Relaxed structures from a DFT study of these cases:
- a 2-atom W cluster on monolayer h-BN
- a single W adatom on monolayer h-BN
- a 3-atom W cluster on monolayer h-BN
- a 4-atom W cluster on monolayer h-BN
- a 5-atom W cluster on monolayer h-BN
- a 6-atom W cluster on monolayer h-BN

They can include metastable forms and reference structures, such as a clean host or a free molecule. Learned potentials proposed many of the starting structures, and made any amorphous part.

A slab (B25N25W5, net moment 2 μB), relaxed in PBEsol:
55
Lattice="12.5185 0 0 6.2592 10.8413 0 0 0 18.5311" pbc="T T F"
B 2.506 0.004 1.916
B 5.008 0.003 1.907
B 7.509 0.003 1.916
N 1.25 0.721 1.934
N 3.756 0.725 1.921
N 6.259 0.726 1.921
N 8.764 0.721 1.934
N 11.267 0.719 1.93
B 11.267 2.164 1.948
N 11.267 5.06 1.937
B 11.267 6.505 1.931
N 10.016 7.229 1.929
N 12.517 7.229 1.93
B 7.514 8.677 1.947
B 10.016 8.675 1.908
B 12.517 8.676 1.909
B 15.02 8.677 1.947
N 6.259 9.392 1.934
N 8.764 9.398 1.907
N 11.266 9.397 1.893
N 13.769 9.397 1.908
N 16.275 9.392 1.935
B 6.259 10.839 1.927
B 16.274 10.839 1.927
B 1.25 2.165 1.984
B 3.766 2.17 2.025
B 6.248 2.17 2.025
B 8.765 2.165 1.984
N 10.017 2.89 1.963
N 12.517 2.889 1.964
B 10.022 4.334 1.966
B 12.512 4.333 1.966
N 8.774 5.061 2.013
N 13.759 5.062 2.014
B 8.769 6.508 1.99
B 13.764 6.508 1.991
N 5.008 7.221 2.04
N 7.515 7.23 2.013
N 15.019 7.23 2.014
B 5.008 8.668 1.958
N 2.499 2.888 2.065
N 5.007 2.883 2.098
N 7.516 2.888 2.064
B 7.54 4.329 2.133
B 14.993 4.329 2.134
B 6.269 6.523 2.159
B 16.265 6.524 2.16
N 3.715 5.068 2.351
N 6.299 5.067 2.35
B 5.007 4.304 2.548
W 3.847 4.848 4.616
W 6.169 4.846 4.615
W 5.011 6.641 5.794
W 5.007 3.025 5.851
W 5.01 4.824 7.231

A slab (B25N25W5, net moment 2 μB), relaxed in rev-vdW-DF2:
55
Lattice="12.5465 0 0 6.2732 10.8656 0 0 0 18.5725" pbc="T T F"
B 2.511 0.003 1.933
B 5.019 0.003 1.923
B 7.526 0.003 1.933
N 3.764 0.727 1.933
N 6.273 0.727 1.933
N 11.292 5.071 1.945
B 11.292 6.52 1.942
N 10.038 7.245 1.94
N 12.545 7.245 1.941
B 10.038 8.695 1.925
B 12.545 8.695 1.925
N 6.273 9.413 1.947
N 8.783 9.418 1.924
N 11.292 9.418 1.912
N 13.8 9.418 1.924
N 16.311 9.413 1.947
B 6.273 10.863 1.946
B 16.311 10.863 1.946
N 1.254 0.723 1.951
N 8.784 0.723 1.951
N 11.292 0.721 1.95
B 1.253 2.17 1.992
B 3.775 2.175 2.023
B 6.262 2.175 2.023
B 8.784 2.17 1.991
B 11.292 2.17 1.964
N 10.039 2.896 1.974
N 12.545 2.896 1.974
B 10.044 4.343 1.97
B 12.54 4.343 1.97
N 8.793 5.072 2.005
N 13.791 5.073 2.006
B 8.789 6.522 1.988
B 13.795 6.522 1.989
N 5.019 7.236 2.03
N 7.532 7.245 2.007
N 15.052 7.245 2.008
B 5.019 8.688 1.963
B 7.53 8.696 1.954
B 15.054 8.696 1.955
N 2.505 2.896 2.059
N 5.018 2.891 2.091
N 7.532 2.895 2.059
B 7.555 4.339 2.118
B 15.028 4.339 2.119
B 6.283 6.537 2.14
B 16.301 6.537 2.141
N 3.724 5.079 2.34
N 6.313 5.079 2.339
B 5.019 4.317 2.529
W 6.185 4.849 4.638
W 3.855 4.851 4.64
W 5.023 6.652 5.834
W 5.018 3.008 5.875
W 5.021 4.814 7.272

A slab (B25N25W6, net moment 2 μB), relaxed in r2SCAN+rVV10:
56
Lattice="12.4975 0 0 6.2488 10.8232 0 0 0 18.5" pbc="T T F"
N 7.5 2.884 1.834
B 7.5 4.325 1.808
B 9.993 4.328 1.842
N 6.251 5.045 1.802
N 8.748 5.045 1.792
N 11.241 5.057 1.846
N 13.745 5.061 1.835
B 3.751 6.498 1.847
B 11.247 6.496 1.828
B 13.748 6.501 1.806
N 12.497 7.219 1.816
N 15 7.218 1.817
B 7.504 0.001 1.904
N 8.745 0.723 1.894
B 6.256 2.171 1.931
B 8.746 2.164 1.873
N 9.992 2.888 1.899
B 5.011 4.328 1.876
B 14.998 4.357 1.929
N 3.757 5.056 1.871
B 6.256 6.483 1.881
B 8.743 6.483 1.869
N 5 7.208 1.897
N 9.998 7.209 1.866
B 12.506 8.657 1.878
B 14.997 8.66 1.869
N 13.749 9.382 1.869
B 9.994 0.008 1.992
N 6.254 0.723 1.971
N 5.016 2.894 1.98
B 12.489 4.354 1.959
N 7.499 7.189 1.963
B 10.017 8.637 2.021
B 17.477 8.641 2.011
N 11.257 9.378 1.986
N 16.242 9.379 1.958
N 11.22 0.728 2.137
B 11.222 2.161 2.085
B 11.276 10.814 2.089
N 2.518 2.929 2.172
N 12.465 2.927 2.202
N 3.785 0.722 2.341
B 3.785 2.194 2.284
B 7.494 8.598 2.326
N 6.223 9.346 2.252
N 8.774 9.34 2.259
N 1.234 0.729 2.361
B 13.732 2.214 2.475
B 8.757 10.805 2.536
B 18.699 10.814 2.464
W 1.068 0.759 4.533
W 2.615 3.067 4.468
W 8.704 9.215 4.503
W 6.43 9.277 4.502
W 3.549 0.842 4.561
W 12.807 3.021 4.595

A slab (B25N25W6), relaxed in r2SCAN+rVV10:
56
Lattice="12.4975 0 0 6.2488 10.8232 0 0 0 18.5" pbc="T T F"
B 0 -0.001 1.917
N 1.25 0.722 1.927
N 11.248 0.721 1.926
B 11.251 2.163 1.932
B 13.744 2.163 1.931
N 12.498 2.886 1.904
B 12.498 4.329 1.905
N 11.249 5.052 1.907
N 13.746 5.052 1.906
B 8.748 6.498 1.931
B 11.248 6.494 1.905
B 13.748 6.494 1.905
B 16.247 6.498 1.93
N 4.999 7.215 1.926
N 7.498 7.215 1.926
N 9.998 7.215 1.904
N 12.498 7.214 1.906
N 14.997 7.216 1.905
B 5 8.659 1.917
B 7.498 8.659 1.917
B 9.995 8.656 1.931
B 15 8.657 1.93
N 6.249 9.38 1.91
N 8.748 9.38 1.927
N 16.247 9.38 1.926
B 2.5 0 1.957
B 9.997 0 1.955
N 3.749 0.721 2.039
N 8.749 0.721 2.037
N 2.494 2.888 1.978
N 10.004 2.888 1.979
B 10.003 4.332 1.956
B 14.993 4.332 1.953
N 3.745 5.055 1.976
N 6.249 5.051 2.036
N 8.753 5.055 1.979
B 6.249 6.493 1.955
B 12.498 8.653 1.953
N 11.246 9.374 1.978
N 13.748 9.375 1.976
B 3.735 2.165 2.111
B 8.763 2.165 2.113
B 4.992 4.342 2.11
B 7.506 4.342 2.112
B 11.24 10.81 2.111
B 13.755 10.81 2.11
N 6.249 0.678 2.328
N 4.961 2.908 2.327
N 7.537 2.908 2.33
B 6.248 2.164 2.691
W 6.247 0.759 4.708
W 5.029 2.868 4.709
W 7.462 2.866 4.707
W 5.041 1.47 6.883
W 7.446 1.47 6.886
W 6.244 3.553 6.884

A slab (B25N25W6, net moment 2 μB), relaxed in r2SCAN+rVV10:
56
Lattice="12.4975 0 0 6.2488 10.8232 0 0 0 18.5" pbc="T T F"
N 7.496 2.891 1.81
B 7.496 4.333 1.811
N 6.248 5.053 1.834
N 8.743 5.054 1.792
B 8.745 6.491 1.838
B 11.249 6.492 1.818
N 10 7.208 1.838
N 12.501 7.213 1.803
B 12.504 8.655 1.801
N 11.256 9.373 1.832
N 13.751 9.38 1.818
N 6.258 0.724 1.885
N 8.743 0.725 1.909
B 6.254 2.175 1.888
B 8.742 2.175 1.893
B 5.009 4.333 1.933
B 9.986 4.331 1.871
N 11.242 5.055 1.861
B 3.752 6.498 1.898
B 6.247 6.492 1.873
B 13.75 6.501 1.865
N 4.998 7.212 1.893
N 7.497 7.209 1.899
N 14.999 7.215 1.86
B 14.999 8.658 1.867
B 11.272 10.81 1.931
B 13.752 10.822 1.858
N 5.017 2.898 1.991
N 9.973 2.901 1.974
B 12.487 4.356 2.014
N 3.753 5.054 1.967
N 13.75 5.058 1.972
B 10.015 8.639 1.953
B 5.004 8.651 1.993
N 16.244 9.377 1.959
B 16.223 10.814 2.017
B 15.003 4.358 2.08
B 7.482 8.638 2.084
N 6.24 9.353 2.139
N 3.795 0.717 2.167
N 8.767 9.332 2.197
N 11.206 0.716 2.258
B 3.794 2.182 2.298
B 11.192 2.192 2.339
N 2.516 2.917 2.335
N 12.476 2.929 2.259
N 1.247 0.705 2.358
B 13.736 2.182 2.532
B 8.783 10.785 2.472
B 18.715 10.786 2.463
W 3.976 0.732 4.446
W 1.198 0.551 4.534
W 11.254 0.938 4.509
W 12.339 2.936 4.498
W 2.518 2.656 4.55
W 9.019 9.583 4.586

A slab (B25N25W6), relaxed in r2SCAN+rVV10:
56
Lattice="12.4975 0 0 6.2488 10.8232 0 0 0 18.5" pbc="T T F"
B 4.999 -0.001 1.927
N 3.751 0.722 1.924
N 6.247 0.723 1.927
B 3.749 2.165 1.915
B 6.249 2.165 1.926
B 8.749 2.169 1.937
B 11.248 2.163 1.934
B 13.748 2.168 1.918
N 2.5 2.886 1.899
N 4.999 2.885 1.924
N 7.498 2.886 1.924
N 9.998 2.886 1.918
N 12.498 2.886 1.907
B 7.502 4.328 1.95
B 9.998 4.33 1.913
B 12.497 4.33 1.901
B 14.994 4.327 1.921
N 8.749 5.051 1.933
N 11.248 5.051 1.9
N 13.748 5.051 1.911
B 11.247 6.493 1.916
B 13.749 6.494 1.941
N 9.998 7.215 1.934
N 12.498 7.215 1.924
B 12.493 8.656 1.944
N 11.248 9.38 1.926
B 2.504 0.002 1.968
B 7.494 0.003 1.967
N 1.254 0.725 1.971
N 8.745 0.726 1.984
N 11.249 0.721 2.002
B 5 4.324 1.97
N 3.748 5.045 1.976
N 6.25 5.045 2.003
B 8.747 6.495 1.96
N 7.5 7.215 2.037
N 14.998 7.215 2.01
B 10.001 8.656 1.951
N 8.754 9.382 2.002
N 13.742 9.382 1.99
B 9.994 0.006 2.075
B 12.504 0.014 2.096
B 6.259 6.481 2.132
B 16.238 6.481 2.099
B 7.515 8.657 2.131
B 14.99 8.659 2.081
N 4.997 7.175 2.335
N 6.283 9.402 2.335
N 16.211 9.401 2.269
B 17.482 8.667 2.662
W 4.939 7.366 4.668
W 6.085 9.36 4.665
W 15.989 9.522 4.813
W 15.976 7.943 6.619
W 17.349 10.334 6.615
W 5.751 8.23 7.107

A slab (B25N25W6), relaxed in r2SCAN+rVV10:
56
Lattice="12.4975 0 0 6.2488 10.8232 0 0 0 18.5" pbc="T T F"
B -0.001 0.001 1.919
B 9.994 0.002 1.936
N 1.25 0.721 1.928
N 11.246 0.722 1.921
B 1.252 2.164 1.916
B 11.251 2.163 1.94
N 2.499 2.886 1.927
N 12.498 2.886 1.91
B 2.501 4.329 1.913
B 12.499 4.328 1.915
N 3.749 5.051 1.927
N 11.249 5.051 1.937
N 13.747 5.051 1.902
B 3.751 6.492 1.916
B 11.248 6.494 1.936
B 13.749 6.493 1.914
N 5 7.215 1.928
N 9.999 7.215 1.94
N 12.498 7.214 1.935
N 14.998 7.215 1.91
B 4.998 8.659 1.919
B 7.497 8.66 1.941
B 15 8.656 1.939
N 6.248 9.381 1.922
N 16.246 9.381 1.92
B 2.5 0.001 1.972
N 3.75 0.72 2.046
N 8.747 0.723 2.002
B 3.755 2.175 2.024
N 10.002 2.888 2.005
B 4.993 4.319 2.024
B 10.003 4.331 1.989
N 6.25 5.051 2.046
N 8.754 5.056 2.011
B 6.248 6.493 1.972
B 8.748 6.5 1.963
N 7.498 7.216 1.957
B 9.993 8.656 1.962
B 12.498 8.653 1.987
N 8.747 9.38 1.957
N 11.246 9.373 2.009
N 13.748 9.376 2.002
B 8.764 2.16 2.136
N 4.983 2.895 2.115
B 7.504 4.351 2.126
B 11.232 10.808 2.125
B 13.759 10.811 2.135
N 6.245 0.682 2.363
N 7.53 2.91 2.365
B 6.202 2.192 2.604
W 6.218 0.866 4.649
W 7.356 2.839 4.65
W 4.965 2.903 5.811
W 7.831 1.249 6.722
W 5.512 0.988 7.073
W 6.895 3.386 7.075

A slab (B25N25W6, net moment 2 μB), relaxed in PBEsol:
56
Lattice="12.5185 0 0 6.2592 10.8413 0 0 0 18.5311" pbc="T T F"
N 7.509 2.898 1.797
B 7.508 4.342 1.809
N 6.259 5.063 1.836
N 8.757 5.065 1.803
B 11.269 6.503 1.848
N 12.523 7.224 1.829
B 12.528 8.667 1.811
N 11.279 9.385 1.837
N 13.776 9.395 1.818
B 13.776 10.84 1.848
N 6.272 0.726 1.857
N 8.757 0.727 1.912
B 6.266 2.179 1.864
B 8.756 2.18 1.889
B 5.018 4.341 1.932
B 10.001 4.341 1.881
N 11.258 5.066 1.885
B 3.758 6.507 1.917
B 6.257 6.503 1.889
B 8.759 6.503 1.867
B 13.774 6.511 1.893
N 5.005 7.223 1.91
N 7.509 7.221 1.931
N 10.017 7.22 1.879
N 15.024 7.227 1.88
B 15.024 8.671 1.877
B 11.294 10.828 1.899
N 5.027 2.904 1.974
N 9.988 2.908 1.978
B 12.507 4.367 2.036
N 3.76 5.062 1.983
N 13.773 5.068 2.004
B 5.008 8.664 2.008
B 10.039 8.652 1.987
N 16.27 9.392 1.972
B 16.246 10.831 2.034
N 3.801 0.719 2.086
B 15.028 4.366 2.102
B 7.491 8.651 2.119
N 12.498 2.928 2.225
N 6.246 9.366 2.153
N 8.781 9.35 2.218
N 1.245 0.702 2.314
N 11.224 0.719 2.271
B 3.802 2.182 2.265
B 11.211 2.199 2.333
N 2.519 2.913 2.319
B 8.804 10.818 2.439
B 13.756 2.178 2.502
B 18.748 10.803 2.45
W 3.968 0.706 4.349
W 12.401 2.941 4.434
W 1.203 0.546 4.491
W 11.296 0.959 4.478
W 2.521 2.635 4.499
W 9.034 9.591 4.488

A slab (B25N25W6, net moment 2 μB), relaxed in rev-vdW-DF2:
56
Lattice="12.5465 0 0 6.2732 10.8656 0 0 0 18.5725" pbc="T T F"
N 7.525 2.903 1.803
B 7.525 4.351 1.819
N 8.777 5.075 1.807
B 11.293 6.518 1.843
N 12.55 7.24 1.836
B 12.554 8.688 1.822
N 13.806 9.416 1.827
B 13.806 10.864 1.845
N 6.283 0.727 1.853
N 8.778 0.728 1.9
B 6.278 2.182 1.864
B 8.776 2.183 1.879
B 5.027 4.351 1.941
B 10.025 4.35 1.871
N 6.272 5.074 1.853
N 11.285 5.076 1.873
B 3.766 6.523 1.931
B 6.271 6.519 1.9
B 8.779 6.518 1.866
B 13.804 6.525 1.903
N 5.017 7.24 1.923
N 7.526 7.239 1.931
N 10.039 7.237 1.87
N 15.058 7.243 1.896
B 15.057 8.691 1.886
N 11.301 9.408 1.851
B 11.315 10.855 1.91
N 5.033 2.908 1.972
N 10.014 2.911 1.958
B 12.536 4.373 2.029
N 3.767 5.073 1.994
N 13.804 5.078 2.01
B 5.021 8.685 2.011
B 10.057 8.674 1.984
N 16.307 9.414 1.972
B 16.285 10.857 2.023
N 3.808 0.721 2.126
B 15.062 4.373 2.112
B 7.512 8.673 2.114
N 6.263 9.39 2.149
B 3.806 2.186 2.249
N 12.526 2.934 2.24
N 8.802 9.372 2.232
N 11.252 0.722 2.268
B 11.24 2.201 2.303
N 2.527 2.92 2.348
N 1.251 0.705 2.355
B 18.792 10.831 2.442
B 13.786 2.186 2.53
B 8.824 10.839 2.469
W 3.958 0.712 4.471
W 11.297 0.959 4.527
W 12.397 2.947 4.497
W 1.183 0.543 4.56
W 2.5 2.644 4.578
W 9.048 9.615 4.589

A slab (B25N25W6), relaxed in PBEsol:
56
Lattice="12.5185 0 0 6.2592 10.8413 0 0 0 18.5311" pbc="T T F"
B 5.007 0 1.922
N 3.756 0.723 1.919
N 6.258 0.724 1.927
B 3.755 2.168 1.91
B 6.259 2.169 1.922
B 8.763 2.173 1.941
B 11.267 2.167 1.942
B 13.77 2.171 1.92
N 2.504 2.891 1.897
N 5.007 2.89 1.92
N 7.511 2.891 1.919
N 10.015 2.891 1.917
N 12.518 2.891 1.906
B 7.515 4.335 1.943
B 10.015 4.337 1.901
B 12.518 4.337 1.893
B 15.02 4.335 1.921
N 8.764 5.059 1.919
N 11.267 5.059 1.886
N 13.77 5.059 1.907
B 8.762 6.505 1.946
B 11.266 6.504 1.901
B 13.771 6.505 1.944
N 10.016 7.227 1.919
N 12.519 7.228 1.918
B 10.018 8.671 1.942
B 12.515 8.671 1.942
N 11.267 9.396 1.918
B 2.508 0.002 1.97
B 7.506 0.003 1.979
N 1.256 0.726 1.982
N 8.758 0.727 2.003
N 11.267 0.725 2.032
B 5.008 4.332 1.972
N 3.754 5.054 1.984
N 6.261 5.053 2.006
N 7.515 7.225 2.032
N 15.021 7.226 2.034
N 8.77 9.398 2.005
N 13.764 9.398 2.004
B 10.01 0.009 2.113
B 12.524 0.015 2.119
B 6.272 6.491 2.139
B 16.264 6.492 2.12
B 7.53 8.669 2.139
B 15.011 8.673 2.114
N 5.008 7.189 2.337
N 6.293 9.415 2.339
N 16.236 9.418 2.311
B 17.516 8.679 2.674
W 4.987 7.354 4.65
W 6.139 9.345 4.648
W 16.057 9.52 4.798
W 16.048 7.937 6.604
W 17.427 10.318 6.602
W 5.797 8.214 7.1

A slab (B25N25W6), relaxed in rev-vdW-DF2:
56
Lattice="12.5465 0 0 6.2732 10.8656 0 0 0 18.5725" pbc="T T F"
B 5.018 -0.001 1.934
N 3.765 0.725 1.932
N 6.271 0.725 1.936
B 3.764 2.173 1.925
B 6.273 2.174 1.935
B 8.783 2.178 1.949
B 11.292 2.172 1.949
B 13.801 2.176 1.931
N 2.51 2.897 1.912
N 5.018 2.896 1.933
N 7.528 2.897 1.934
N 10.037 2.897 1.933
N 12.546 2.897 1.923
B 10.037 4.347 1.925
B 12.546 4.347 1.915
B 15.053 4.345 1.932
N 8.783 5.07 1.941
N 11.292 5.071 1.913
N 13.801 5.071 1.924
B 11.291 6.519 1.924
N 10.038 7.244 1.94
N 12.547 7.244 1.932
B 12.543 8.69 1.948
N 11.292 9.417 1.932
B 2.513 0.002 1.975
B 7.523 0.003 1.975
N 1.258 0.728 1.981
N 8.778 0.728 1.996
N 11.292 0.725 2.019
B 5.019 4.342 1.978
B 7.531 4.345 1.957
N 3.763 5.066 1.984
N 6.275 5.065 2.01
B 8.782 6.52 1.962
B 13.802 6.52 1.95
N 7.531 7.242 2.035
N 15.055 7.243 2.022
B 10.04 8.69 1.955
N 8.788 9.418 2.007
N 13.796 9.418 1.994
B 10.033 0.007 2.089
B 12.552 0.015 2.105
B 6.285 6.506 2.133
B 16.3 6.508 2.108
B 7.545 8.69 2.131
B 15.048 8.693 2.09
N 5.018 7.206 2.329
N 6.306 9.436 2.325
N 16.276 9.437 2.279
B 17.554 8.699 2.65
W 4.973 7.388 4.663
W 6.13 9.388 4.658
W 16.054 9.572 4.838
W 16.063 7.965 6.632
W 17.455 10.371 6.626
W 5.799 8.251 7.125
